Relaxed crystal structures

Ba2ScO3I (P4/nmm), relaxed in r2SCAN+rVV10:
{"group": "P4/nmm", "origin": 2, "cell": {"a": 4.215, "c": 16.749}, "sites": [["Sc", "2c", 0.25, 0.25, 0.1874], ["Ba", "2c", 0.75, 0.75, 0.3078], ["Ba", "2c", 0.75, 0.75, 0.0851], ["O", "4f", 0.75, 0.25, 0.2055], ["O", "2c", 0.25, 0.25, 0.0706], ["I", "2c", 0.25, 0.25, 0.4112]]}

BaZr2N3I (P4/nmm), relaxed in r2SCAN+rVV10:
{"group": "P4/nmm", "origin": 2, "cell": {"a": 4.524, "c": 13.448}, "sites": [["Zr", "2a", 0.75, 0.25, 0], ["Zr", "2c", 0.25, 0.25, 0.1689], ["N", "2c", 0.25, 0.25, 0.0143], ["N", "4f", 0.75, 0.25, 0.1625], ["Ba", "2c", 0.75, 0.75, 0.2804], ["I", "2c", 0.25, 0.25, 0.4016]]}

Ba2CrO3I (P4/nmm), relaxed in r2SCAN+rVV10:
{"group": "P4/nmm", "origin": 2, "cell": {"a": 4.059, "c": 17.111}, "sites": [["Cr", "2c", 0.25, 0.25, 0.1816], ["Ba", "2c", 0.75, 0.75, 0.3004], ["Ba", "2c", 0.75, 0.75, 0.0832], ["O", "4f", 0.75, 0.25, 0.1969], ["O", "2c", 0.25, 0.25, 0.0728], ["I", "2c", 0.25, 0.25, 0.4092]]}

BaCr2O3I (P21/m), relaxed in r2SCAN+rVV10:
{"group": "P2_1/m", "cell": {"a": 8.234, "b": 4.263, "c": 13.806, "beta": 91.02}, "sites": [["Ba", "2e", 0.1122, 0.25, 0.2369], ["Ba", "2e", 0.6321, 0.25, 0.2381], ["Cr", "2e", 0.1224, 0.25, 0.648], ["Cr", "2e", 0.3698, 0.25, 0.4942], ["Cr", "2e", 0.6218, 0.25, 0.6516], ["Cr", "2e", 0.8737, 0.25, 0.4998], ["O", "2e", 0.1212, 0.25, 0.4962], ["O", "2e", 0.3735, 0.25, 0.6409], ["O", "2e", 0.3762, 0.25, 0.351], ["O", "2e", 0.6223, 0.25, 0.5093], ["O", "2e", 0.8694, 0.25, 0.6463], ["O", "2e", 0.8723, 0.25, 0.357], ["I", "2e", 0.1356, 0.25, 0.9051], ["I", "2e", 0.6293, 0.25, 0.8762]]}

BaTaO2F3 (P4/nmm), relaxed in r2SCAN+rVV10:
{"group": "P4/nmm", "origin": 2, "cell": {"a": 3.899, "c": 12.647}, "sites": [["Ba", "2c", 0.25, 0.25, 0.1329], ["Ta", "2c", 0.75, 0.75, 0.3425], ["F", "2a", 0.75, 0.25, 0], ["O", "4f", 0.75, 0.25, 0.3196], ["F", "2c", 0.75, 0.75, 0.1759], ["F", "2c", 0.75, 0.75, 0.4894]]}

BaTaO2F3 (P4/nmm), relaxed in r2SCAN:
{"group": "P4/nmm", "origin": 2, "cell": {"a": 3.908, "c": 12.931}, "sites": [["Ba", "2c", 0.25, 0.25, 0.1307], ["Ta", "2c", 0.75, 0.75, 0.3381], ["F", "2a", 0.75, 0.25, 0], ["O", "4f", 0.75, 0.25, 0.316], ["F", "2c", 0.75, 0.75, 0.1747], ["F", "2c", 0.75, 0.75, 0.4816]]}

BaNbO2F3 (P4/nmm), relaxed in r2SCAN+rVV10:
{"group": "P4/nmm", "origin": 2, "cell": {"a": 3.895, "c": 12.687}, "sites": [["Ba", "2c", 0.25, 0.25, 0.1325], ["Nb", "2c", 0.75, 0.75, 0.3434], ["F", "2a", 0.75, 0.25, 0], ["O", "4f", 0.75, 0.25, 0.3199], ["F", "2c", 0.75, 0.75, 0.1759], ["F", "2c", 0.75, 0.75, 0.4899]]}

BaScF5 (P4/nmm), relaxed in r2SCAN+rVV10:
{"group": "P4/nmm", "origin": 2, "cell": {"a": 4.036, "c": 11.942}, "sites": [["Ba", "2c", 0.25, 0.25, 0.1353], ["Sc", "2c", 0.75, 0.75, 0.3611], ["F", "2a", 0.75, 0.25, 0], ["F", "4f", 0.75, 0.25, 0.3232], ["F", "2c", 0.75, 0.75, 0.1839], ["F", "2c", 0.75, 0.75, 0.5187]]}

BaTaO2F3 (P21), relaxed in r2SCAN+rVV10:
{"group": "P2_1", "cell": {"a": 4.908, "b": 5.687, "c": 7.272, "beta": 90.26}, "sites": [["Ba", "2a", 0.721, 0.75, 0.3402], ["Ta", "2a", 0.1433, 0.2645, 0.1553], ["O", "2a", 0.007, 0.4579, 0.9725], ["O", "2a", 0.2636, 0.4768, 0.3254], ["F", "2a", 0.2593, 1.0023, 0.3458], ["F", "2a", 0.4653, 0.1902, 0.0163], ["F", "2a", 0.8023, 0.2364, 0.3015]]}

BaTaO2F3 (P21), relaxed in r2SCAN+rVV10:
{"group": "P2_1", "cell": {"a": 5.852, "b": 4.951, "c": 7.348, "beta": 104.71}, "sites": [["Ba", "2a", 0.6989, 0.75, 0.3117], ["Ta", "2a", 0.1362, 0.1741, 0.1691], ["O", "2a", 0.1102, 0.4579, 0.9881], ["F", "2a", 0.4454, 0.2961, 0.339], ["F", "2a", 0.2297, 0.8354, 0.3216], ["F", "2a", 0.3741, 0.0064, 0.0324], ["O", "2a", 0.9747, 0.2918, 0.3331]]}
